Relaxed structures: PtSeS on Mo0.75W0.25Se2

In the stack, the two sheets are strained by up to about 3% to share a cell.

The stack (Mo12Pt13S13Se45W4), relaxed in r2SCAN+rVV10:
87
Lattice="13.1174 0 0 -6.5587 11.36 0 0 0 23.2875" pbc="T T F"
Se 0.002 1.894 6.987
Se 3.281 1.892 6.992
Se 6.558 1.894 6.993
Se 9.837 1.896 6.989
Se -1.638 4.736 6.989
Se 1.641 4.734 6.992
Se 4.92 4.733 6.993
Se 8.198 4.734 6.993
Se -3.278 7.573 6.994
Se 0 7.574 6.995
Se 3.278 7.574 6.993
Se 6.558 7.572 6.993
Se -4.918 10.411 6.987
Se -1.64 10.412 6.994
Se 1.637 10.413 6.99
Se 4.917 10.412 6.988
Mo 6.561 -0.001 8.664
Mo 9.831 0.001 8.656
Mo -1.637 2.847 8.655
W 1.643 2.838 8.659
Mo 4.919 2.845 8.665
W 8.199 2.842 8.663
Mo -3.273 5.678 8.664
Mo -0.001 5.678 8.663
Mo 3.285 5.678 8.665
Mo 6.554 5.677 8.666
Mo -4.921 8.522 8.662
W -1.64 8.519 8.666
Mo 1.638 8.527 8.664
W 4.916 8.52 8.661
Mo -6.555 11.355 8.653
Mo -3.285 11.354 8.662
Se 0.003 1.888 10.318
Se 3.278 1.886 10.333
Se 6.561 1.896 10.337
Se 9.844 1.9 10.325
Se -1.631 4.732 10.333
Se 1.643 4.728 10.334
Se 4.919 4.732 10.342
Se 8.202 4.735 10.337
Se -3.28 7.572 10.339
Se 0.001 7.574 10.34
Se 3.276 7.578 10.336
Se 6.552 7.575 10.335
Se -4.926 10.407 10.329
Se -1.643 10.411 10.338
Se 1.639 10.421 10.336
Se 4.913 10.418 10.321
S 5.861 0.46 13.723
S 9.387 1.33 13.734
S -0.198 2.213 13.739
S 3.34 3.089 13.727
S 6.865 3.956 13.725
S -2.725 4.832 13.729
S 0.809 5.708 13.725
S 4.349 6.575 13.725
S 7.881 7.452 13.724
S -1.707 8.328 13.722
S 1.824 9.192 13.726
S 5.361 10.068 13.736
S -4.223 10.954 13.732
Pt 0.312 0.17 14.936
Pt 3.843 1.044 14.935
Pt 7.372 1.917 14.934
Pt 10.902 2.792 14.937
Pt 1.319 3.669 14.936
Pt 4.851 4.539 14.935
Pt 8.382 5.413 14.935
Pt -1.205 6.288 14.932
Pt 2.328 7.161 14.933
Pt 5.861 8.032 14.935
Pt -3.725 8.908 14.933
Pt -0.195 9.782 14.932
Pt 3.337 10.654 14.935
Se 11.409 0.752 16.269
Se 1.825 1.628 16.27
Se 5.356 2.501 16.271
Se 8.884 3.375 16.271
Se -0.701 4.249 16.269
Se 2.834 5.123 16.27
Se 6.364 5.994 16.272
Se -3.222 6.869 16.269
Se 0.31 7.743 16.268
Se 3.843 8.615 16.27
Se 7.375 9.49 16.269
Se -2.212 10.365 16.269
Se 1.318 11.239 16.269
